Relaxed structures: amorphous Ge10Se60Te30

A learned potential made each cell by melting and quenching, and DFT then relaxed it at 0 K.

A cell of the glass, with its volume free (Ge10Se60Te30), relaxed in r2SCAN+rVV10:
100
Lattice="14.7709 0 0 0 14.7709 0 0 0 14.7709" pbc="T T T"
Se 4.335 8.81 0.35
Se 9.949 0.844 0.592
Se 11.587 8.544 0.571
Te 12.819 12.831 0.551
Te 0.09 4.289 0.883
Te 6.011 1.615 1.139
Se 9.366 9.167 1.099
Te 7.404 12.278 1.311
Se 11.774 6.432 1.593
Te 2.846 12.061 1.656
Te 6.223 5.704 1.768
Se 1.071 8.429 1.796
Te 3.456 7.028 2.085
Se 14.331 14.213 2.105
Te 2.674 3.714 2.33
Se 13.045 3.137 2.493
Se 6.66 10.172 2.622
Te 13.424 10.607 3.129
Te 6.8 14.153 3.219
Te 5.504 3.317 3.346
Se 10.517 14.326 3.414
Te 1.518 10.516 3.496
Se 12.786 6.806 3.678
Se 1.779 1.806 3.8
Te 9.839 1.962 3.882
Ge 12.862 14.269 3.97
Te 4.146 13.355 4.098
Se 9.082 5.498 4.183
Te 5.406 7.425 4.176
Ge 14.445 2.754 4.348
Te 10.303 9.633 4.32
Se 7.88 10.404 4.606
Ge 10.769 7.087 4.902
Se 12.981 12.123 5.084
Se 1.471 13 5.075
Se 13.459 1.021 5.687
Te 1.827 7.301 5.713
Se 14.749 4.532 5.885
Te 3.799 9.259 5.855
Se 8.584 1.476 6.074
Se 7.885 5.227 6.175
Se 5.064 14.587 6.433
Se 14.716 8.789 6.517
Te 12.207 4.163 6.62
Se 3.718 3.134 6.949
Se 9.451 12.336 6.947
Se 11.419 6.53 7.14
Se 6.453 8.883 7.349
Se 5.514 12.486 7.411
Te 9.228 3.481 7.512
Te 2.578 0.945 7.634
Te 1.599 12.416 7.561
Se 8.829 8.377 7.716
Se 5.648 3.22 8.283
Se 14.014 13.063 8.259
Ge 7.663 12.898 8.418
Ge 9.558 10.495 8.483
Se 0.378 2.195 8.638
Se 0.396 9.182 8.794
Se 3.865 6.474 8.93
Se 11.83 10.356 9.105
Se 11.75 0.928 9.222
Se 7.48 0.306 9.343
Ge 5.791 7.781 9.378
Ge 14.046 0.353 9.505
Te 13.713 6.99 9.678
Se 7.712 6.477 9.903
Ge 4.749 4.555 10.047
Se 7.978 11.248 10.075
Se 11.85 4.789 10.215
Se 10.982 13.697 10.234
Te 3.57 10.602 10.351
Se 4.778 12.839 10.499
Se 3.012 3.281 11.024
Ge 9.036 14.698 11.129
Te 11.634 9.043 11.285
Se 5.249 9.006 11.387
Se 6.515 5.175 11.516
Se 9.039 2.275 11.627
Se 0.488 6.466 11.645
Se 14.445 10.723 11.603
Te 1.328 12.652 11.594
Se 14.457 14.641 11.83
Te 10.855 5.654 12.327
Se 10.528 10.893 12.779
Se 4.546 13.166 12.917
Se 8.236 13.384 12.92
Se 6.26 14.711 13.134
Ge 3.429 3.481 13.364
Se 14.233 7.516 13.486
Te 8.425 9.468 13.471
Te 11.91 0.054 13.718
Se 0.215 2.325 13.931
Se 5.725 3.339 13.91
Te 0.534 9.784 13.95
Se 9.363 2.661 14.001
Se 11.511 3.948 14.054
Se 2.353 1.492 14.196
Se 2.39 5.432 14.181
Se 6.246 7.648 14.491

A cell of the glass, with its volume free (Ge10Se60Te30), relaxed in r2SCAN+rVV10:
100
Lattice="14.774 0 0 0 14.774 0 0 0 14.774" pbc="T T T"
Se 11.071 9.823 0.58
Se 7.214 12.594 0.612
Te 4.665 12.942 0.853
Se 9.956 6.288 1.011
Ge 2.597 1.703 1.086
Se 2.843 8.954 1.2
Se 9.755 0.841 1.379
Te 8.051 2.781 1.604
Se 3.259 3.928 1.695
Se 6.358 5.657 1.723
Te 1.058 5.199 1.775
Se 12.226 12.846 1.936
Se 4.486 0.534 2.052
Se 0.483 1.224 2.057
Se 12.193 3.395 2.276
Se 12.071 8.699 2.38
Te 14.471 9.488 2.441
Se 4.761 8.742 2.509
Ge 8.252 6.76 2.606
Ge 14.444 3.298 2.915
Se 7.853 9.103 3.015
Se 4.964 11.91 3.219
Se 10.309 12.235 3.173
Se 13.983 13.22 3.415
Ge 9.532 14.475 3.436
Te 4.781 6.437 3.685
Se 2.588 11.586 3.803
Te 5.198 3.036 3.991
Se 7.255 14.456 4.18
Se 14.319 11.115 4.436
Se 9.054 5.833 4.632
Te 9.736 2.938 4.793
Se 9.397 9.308 4.831
Se 14.179 5.996 4.93
Se 2.474 7.951 4.921
Se 10.89 0.648 5.126
Se 2.52 0.131 5.299
Se 14.422 3.613 5.298
Te 7.243 1.797 5.695
Se 2.911 10.295 5.697
Te 3.172 2.662 5.803
Te 0.131 0.335 6.099
Se 12.449 6.344 6.493
Te 8.386 7.727 6.526
Se 9.085 12.367 6.583
Te 12.145 9.809 6.83
Se 1.546 7.317 7.019
Te 11.614 12.481 7.086
Te 4.122 5.434 7.416
Te 5.538 11.445 7.726
Se 2.881 12.479 7.668
Se 6.441 4.251 7.767
Se 4.752 0.691 8.017
Se 9.805 3.938 7.967
Te 12.059 2.616 8.081
Se 8.602 14.214 8.127
Te 8.13 10.115 8.474
Se 0.185 0.956 8.583
Te 3.189 8.466 8.717
Te 13.41 5.695 8.857
Ge 5.834 2.438 9.256
Te 11.364 8.889 9.335
Te 1.853 10.828 9.324
Te 6.319 13.711 9.273
Te 2.541 4.105 9.352
Se 13.982 13.757 9.583
Se 13.729 8.073 9.89
Se 7.761 1.446 10.108
Se 9.765 4.922 10.155
Se 7.112 8.329 10.175
Se 11.487 1.464 10.258
Se 4.488 3.543 10.896
Ge 11.361 3.576 11.382
Se 7.86 11.822 11.374
Te 3.831 12.256 11.48
Se 13.498 4.483 11.63
Te 11.087 11.365 11.574
Se 0.131 13.728 11.716
Ge 6.86 9.755 12.041
Se 10.906 7.321 12.331
Te 7.594 3.594 12.396
Se 13.375 10.577 12.391
Se 9.135 0.061 12.694
Se 0.85 2.458 12.683
Te 1.155 7.825 12.785
Se 4.615 10.262 12.803
Se 5.116 14.271 12.828
Se 7.113 6.055 12.912
Ge 7.296 13.393 13.106
Te 13.723 0.784 13.193
Se 2.691 1.236 13.558
Se 10.483 3.452 13.602
Ge 12.339 8.795 13.601
Ge 9.012 7.178 13.794
Te 10.708 13.155 13.785
Se 7.851 9.242 14.158
Se 3.08 7.235 14.264
Se 6.436 2.402 14.434
Te 12.946 3.743 14.485
Se 14.07 7.437 14.572

A cell of the glass, with its volume free (Ge10Se60Te30), relaxed in r2SCAN+rVV10:
100
Lattice="14.7074 0 0 0 14.7074 0 0 0 14.7074" pbc="T T T"
Se 2.083 13.33 0.048
Ge 4.178 6.192 0.155
Te 12.675 1.887 0.659
Se 12.239 8.264 0.747
Se 14.562 11.155 0.77
Ge 9.887 8.032 1.029
Se 8.813 10.199 1.099
Te 6.743 13.19 1.319
Se 11.535 12.972 1.48
Te 4.074 1.279 2.004
Te 0.359 1.911 2.102
Te 0.762 13.943 2.247
Se 5.106 6.868 2.253
Se 0.904 10.366 2.731
Ge 10.335 11.277 2.664
Se 4.464 13.588 2.686
Se 7.352 1.579 2.836
Te 13.579 5.788 3.158
Se 9.379 7.128 3.164
Se 9.594 1.703 3.415
Se 2.731 4.268 3.624
Te 5.32 4.701 3.561
Se 11.741 9.717 3.671
Te 11.033 5.212 3.84
Te 6.996 9.341 4.213
Se 8.97 12.462 4.29
Se 12.566 0.058 4.352
Te 13.747 11.391 4.509
Ge 10.214 14.466 4.676
Te 4.568 10.515 4.802
Te 1.781 7.882 4.906
Te 6.039 1.724 5.196
Se 14.05 7.296 5.247
Se 1.848 0.847 5.346
Te 5.552 12.985 5.546
Te 1.883 3.362 5.8
Se 12.53 3.34 5.965
Se 1.265 11.85 6.031
Se 7.782 5.037 6.43
Se 7.383 8.284 6.455
Ge 12.373 0.989 6.551
Se 5.531 5.592 6.636
Se 7.775 2.657 6.728
Se 2.627 6.586 6.933
Se 12.454 11.243 6.854
Se 10.2 0.159 7.046
Se 11.163 6.791 7.216
Te 3.501 0.194 7.317
Se 8.774 9.789 7.764
Ge 14.618 11.093 7.824
Se 14.24 0.381 7.857
Ge 12.078 4.668 7.889
Se 6.69 12.559 7.925
Se 14.593 8.736 8.225
Se 3.443 10.244 8.39
Ge 2.182 8.268 8.625
Se 10.28 3.623 9.036
Se 2.918 1.968 9.138
Se 5.661 5.697 9.127
Se 14.009 5.241 9.199
Se 11.283 12.511 9.3
Se 5.717 14.168 9.274
Ge 10.491 7.33 9.439
Se 8.328 8.319 9.523
Se 3.518 5.158 9.872
Se 0.382 12.119 9.911
Se 13.508 0.915 10.06
Te 6.899 2.788 10.305
Te 5.205 10.318 10.432
Se 12.024 8.848 10.51
Ge 13.106 13.291 10.563
Se 10.195 5.277 10.713
Se 2.611 7.189 10.714
Te 3.867 12.846 10.685
Se 8.327 0.622 10.773
Te 9.243 11.877 10.923
Se 2.795 0.737 11.135
Te 13.219 4.364 11.486
Te 10.371 1.463 11.95
Te 1.056 3.571 12.337
Te 10.651 9.92 12.336
Se 7.416 4.155 12.367
Te 2.114 10.24 12.459
Se 7.021 11.091 12.64
Se 13.03 13.084 12.938
Te 13.998 0.809 13.18
Te 5.799 13.244 13.331
Se 5.355 7.698 13.411
Se 12.624 6.595 13.719
Se 14.685 9.54 13.747
Se 8.957 6.713 13.979
Se 3.321 0.574 14.312
Se 9.427 1.217 14.326
Se 6.474 3.282 14.33
Se 4.183 3.854 14.323
Te 10.82 4.981 14.432
Te 4.011 9.626 14.375
Se 1.87 6.805 14.638
Te 9.562 13.385 14.57
Se 1.04 4.589 14.688

A cell of the glass, with its volume free (Ge10Se60Te30), relaxed in r2SCAN+rVV10:
100
Lattice="14.8064 0 0 0 14.8064 0 0 0 14.8064" pbc="T T T"
Se 7.643 11.766 0.004
Se 10.843 2.953 0.302
Se 11.17 11.928 0.335
Se 0.027 5.982 0.522
Se 3.89 11.05 0.812
Te 10.586 0.502 0.932
Se 2.406 14.636 0.888
Ge 5.565 6.271 0.962
Ge 8.948 7.393 0.999
Se 3.535 7.43 1.345
Te 13.344 10.609 1.839
Ge 11.625 8.566 1.966
Ge 3.689 13.009 2.124
Se 8.808 5.388 2.174
Te 7.517 2.238 2.257
Te 5.849 10.298 2.303
Se 13.009 3.086 2.542
Ge 13.819 5.361 2.597
Se 9.384 9.176 2.56
Te 2.276 3.564 2.997
Se 5.849 13.601 2.968
Se 5.382 1.155 3.118
Se 6.62 6.154 3.122
Se 0.452 9.524 3.284
Se 12.292 6.917 3.586
Se 13.756 14.51 3.615
Te 3.924 7.183 3.931
Se 2.201 12.661 3.959
Se 0.892 5.384 4.077
Te 11.965 12.604 4.146
Se 4.595 9.651 4.365
Se 1.325 1.913 4.795
Se 8.611 2.495 4.757
Se 12.162 3.108 4.757
Te 2.902 14.77 5.225
Ge 12.704 0.857 5.355
Se 14.672 10.457 5.405
Se 10.485 10.256 5.615
Se 10.725 14.4 5.627
Te 6.669 3.745 5.669
Se 10.269 5.759 6.252
Se 8.254 10.61 6.278
Te 7.724 6.28 6.584
Se 1.342 9.19 6.692
Te 3.445 4.727 6.834
Se 4.782 6.885 6.764
Se 5.952 13.769 6.787
Te 14.634 7.219 7.308
Se 14.088 0.761 7.429
Se 4.797 10.321 7.626
Se 10.393 2.029 7.804
Te 4.864 1.016 7.858
Te 11.971 9.88 7.919
Se 6.795 2.619 8.053
Ge 10.656 4.434 8.121
Te 13.07 12.563 8.108
Te 8.297 8.913 8.279
Se 13.01 4.371 8.573
Ge 12.582 2.054 8.741
Ge 5.515 12.354 8.652
Te 2.099 5.04 9.174
Se 9.964 10.508 9.409
Te 8.882 13.932 9.419
Se 4.433 9.071 9.618
Se 0.206 7.541 9.812
Se 3.616 13.002 9.862
Se 9.144 4.608 9.982
Se 7.332 12.101 10.216
Se 11.805 6.919 10.44
Se 7.718 1.026 10.631
Se 13.196 12.732 10.6
Se 1.224 1.075 10.698
Se 4.703 2.757 10.832
Te 9.258 7.042 10.769
Te 13.207 9.16 10.762
Se 3.971 4.957 10.936
Se 12.26 1.419 11.005
Te 0.731 11.429 10.971
Te 3.898 10.781 11.509
Se 0.145 4.378 11.895
Ge 14.305 2.098 12.029
Te 3.045 1.568 12.445
Se 1.701 7.768 12.624
Se 3.98 8.254 12.7
Se 9.843 3.202 12.926
Se 10.701 11.434 12.896
Te 8.416 0.388 13.078
Se 8.604 10.335 13.239
Se 7.79 4.228 13.278
Te 13.256 5.639 13.291
Te 2.437 13.567 13.421
Se 0.348 11.541 13.52
Te 6.207 13.522 13.659
Se 14.32 1.615 14.316
Te 6.297 2.297 14.252
Se 7.044 7.622 14.403
Te 0.473 9.008 14.477
Te 12.892 14.184 14.514
Se 11.05 7.64 14.634
Se 4.635 4.357 14.703

A cell of the glass, with its volume free (Ge10Se60Te30), relaxed in r2SCAN+rVV10:
100
Lattice="14.8084 0 0 0 14.8084 0 0 0 14.8084" pbc="T T T"
Se 10.428 14.508 0.17
Te 13.13 11.538 0.325
Se 5.334 13.046 0.376
Te 7.965 8.013 0.581
Se 5.019 3.008 0.676
Se 2.292 10.364 0.849
Se 7.478 12.21 0.907
Te 7.314 1.882 1.015
Te 10.675 8.154 0.985
Te 3.267 1.236 1.121
Se 1.85 8.135 1.495
Te 13.105 14.014 1.572
Se 3.984 7.227 1.782
Se 14.305 5.61 1.898
Te 7.293 10.046 2.31
Se 0.866 13.602 2.342
Se 10.556 1.829 2.375
Te 8.976 4.289 2.364
Se 13.635 10.239 2.475
Se 6.736 5.718 2.683
Ge 0.986 11.238 2.651
Se 6.797 1.179 3.47
Te 13.102 4.082 3.524
Se 0.031 2.042 3.589
Te 10.7 6.194 3.648
Te 2.365 3.025 3.675
Se 9.37 13.342 3.765
Ge 9.123 0.892 3.985
Te 4.759 8.311 4.014
Se 4.615 12.371 4.06
Te 5.46 4.317 4.381
Se 13.117 14.113 4.85
Se 11.343 10.534 4.937
Se 1.803 10.878 4.865
Se 6.656 11.852 5.131
Ge 11.118 12.877 5.271
Se 0.747 5.937 5.499
Se 4.2 6.339 5.505
Se 8.236 8.382 5.669
Te 14.633 9.692 5.963
Se 10.544 5.289 6.116
Se 2.757 3.391 6.24
Ge 4.024 13.183 6.231
Se 9.441 1.54 6.262
Te 8.436 3.908 6.259
Se 1.966 14.409 6.32
Ge 9.888 9.728 6.644
Se 5.535 0.196 6.69
Te 6.066 9.842 6.72
Se 13.876 4.833 6.758
Se 1.196 7.768 6.89
Se 13.2 0.334 7.038
Ge 3.466 1.302 7.046
Se 6.601 6.623 7.58
Se 8.762 11.625 7.613
Se 10.524 13.223 7.574
Se 4.021 11.434 7.771
Se 11.141 8.405 8.241
Se 13.404 13.289 8.368
Se 0.235 4.75 8.864
Se 5.019 5.417 9.028
Se 11.379 4.349 9.146
Se 3.33 1.831 9.398
Se 8.328 6.655 9.367
Te 1.184 13.13 9.42
Se 14.093 10.164 9.635
Te 0.121 2.31 9.676
Se 7.258 2.72 9.708
Se 2.741 8.607 9.762
Se 11.699 10.087 9.773
Se 3.432 14.435 10.117
Te 12.106 2.149 10.159
Se 7.759 13.344 10.319
Ge 6.933 5.017 10.363
Se 6.477 9.792 10.448
Te 12.738 5.94 10.625
Se 10.024 13.492 11.062
Se 8.885 1.901 11.205
Ge 4.294 9.613 11.263
Se 2.57 4.967 11.372
Te 14.369 14.148 11.491
Ge 2.349 7.31 11.733
Se 6.323 14.512 11.753
Te 10.333 6.557 12
Se 3.471 11.743 11.972
Te 0 10.207 12.057
Se 0.151 7.739 12.638
Se 6.83 4.97 12.693
Te 7.228 10.543 12.78
Ge 5.538 12.515 12.876
Se 4.106 8.129 13.112
Te 9.091 3.493 13.199
Te 11.346 8.837 13.159
Te 10.532 12.397 13.286
Se 3.147 0.423 13.426
Te 11.464 1.466 13.369
Se 2.147 4.273 13.591
Te 14.65 3.178 13.748
Te 0.997 13.852 13.797
Se 13.301 5.143 14.63

A cell of the glass, with its volume free (Ge10Se60Te30), relaxed in r2SCAN+rVV10:
100
Lattice="14.8294 0 0 0 14.8294 0 0 0 14.8294" pbc="T T T"
Te 5.101 12.08 0.123
Te 14.03 12.955 0.533
Te 6.497 7.892 0.555
Te 13.26 2.36 0.663
Te 1.167 5.571 0.813
Se 13.848 6.952 0.888
Te 3.681 1.046 1.009
Se 3.722 8.082 1.355
Se 7.934 3.543 1.676
Te 8.447 10.488 1.658
Se 8.394 1.137 1.9
Se 10.024 12.594 1.946
Te 5.186 13.919 2.186
Te 3.306 10.344 2.459
Se 12.55 0.788 2.58
Se 1.617 0.918 2.572
Te 0.837 13.345 2.716
Te 5.395 4.589 2.887
Te 7.38 6.619 2.883
Se 0.872 9.269 2.981
Se 11.542 4.47 3.123
Se 1.405 4.925 3.231
Se 9.783 8.438 3.381
Te 11.697 11.688 3.631
Ge 11.244 2.263 3.935
Se 5.49 9.797 3.928
Se 8.952 1.508 4.107
Te 3.446 6.364 4.058
Te 14.79 10.59 4.946
Se 7.384 13.222 4.895
Se 12.554 7.616 5.113
Ge 11.507 5.465 5.293
Te 8.549 9.614 5.256
Ge 5.608 11.674 5.38
Se 3.55 12.895 5.434
Te 3.371 2.64 5.578
Se 0.807 2.322 5.751
Te 11.623 13.382 5.77
Se 9.218 5.122 5.917
Te 14.733 6.739 6.127
Se 11.759 2.111 6.268
Se 13.139 4.096 6.441
Se 3.242 5.009 6.364
Te 0.799 14.788 6.676
Te 1.793 9.698 6.807
Ge 8.088 13.532 7.168
Se 9.635 8.734 7.406
Se 6.192 10.564 7.376
Se 2.689 12.004 7.44
Se 8.183 1.035 7.487
Se 6.289 6.425 7.552
Se 10.148 12.384 7.603
Ge 8.66 6.597 7.7
Se 6.307 12.639 8.542
Se 2.406 0.517 8.56
Se 14.36 7.432 8.619
Se 12.115 7.098 8.898
Te 11.298 4.579 9.154
Se 3.56 8.023 9.176
Se 13.643 1.547 9.378
Se 12.483 14.379 9.355
Te 9.736 1.534 9.608
Se 0.913 4.101 9.703
Ge 5.746 7.27 9.71
Se 14.365 12.831 9.77
Se 9.203 5.788 9.919
Se 5.924 0.505 10.013
Se 3.163 3.541 10.108
Se 7.328 8.929 10.435
Ge 1.335 14.273 10.425
Se 8.841 12.657 10.869
Ge 8.065 0.094 11.05
Se 0.778 9.888 11.064
Se 3.151 12.793 11.065
Te 5.633 10.661 11.197
Ge 2.695 8.493 11.344
Se 5.802 5.879 11.64
Se 14.632 4.173 11.754
Se 4.53 14.572 11.793
Ge 3.602 5.018 11.948
Te 13.546 1.748 12.013
Se 10.908 2.936 12.068
Se 12.35 6.757 12.207
Se 1.209 0.799 12.342
Se 1.793 6.543 12.347
Se 12.125 11.589 12.462
Se 10.535 13.282 12.514
Te 10.273 8.304 12.616
Se 4.271 9.361 12.9
Se 7.992 0.486 13.34
Se 0.455 9.987 13.399
Te 5.817 2.327 13.514
Se 1.061 12.268 13.773
Se 3.723 3.973 14.03
Se 11.263 10.126 14.13
Se 7.575 4.045 14.241
Te 10.702 1.669 14.304
Te 12.394 5.353 14.317
Se 7.555 11.911 14.45
Te 9.267 6.912 14.783
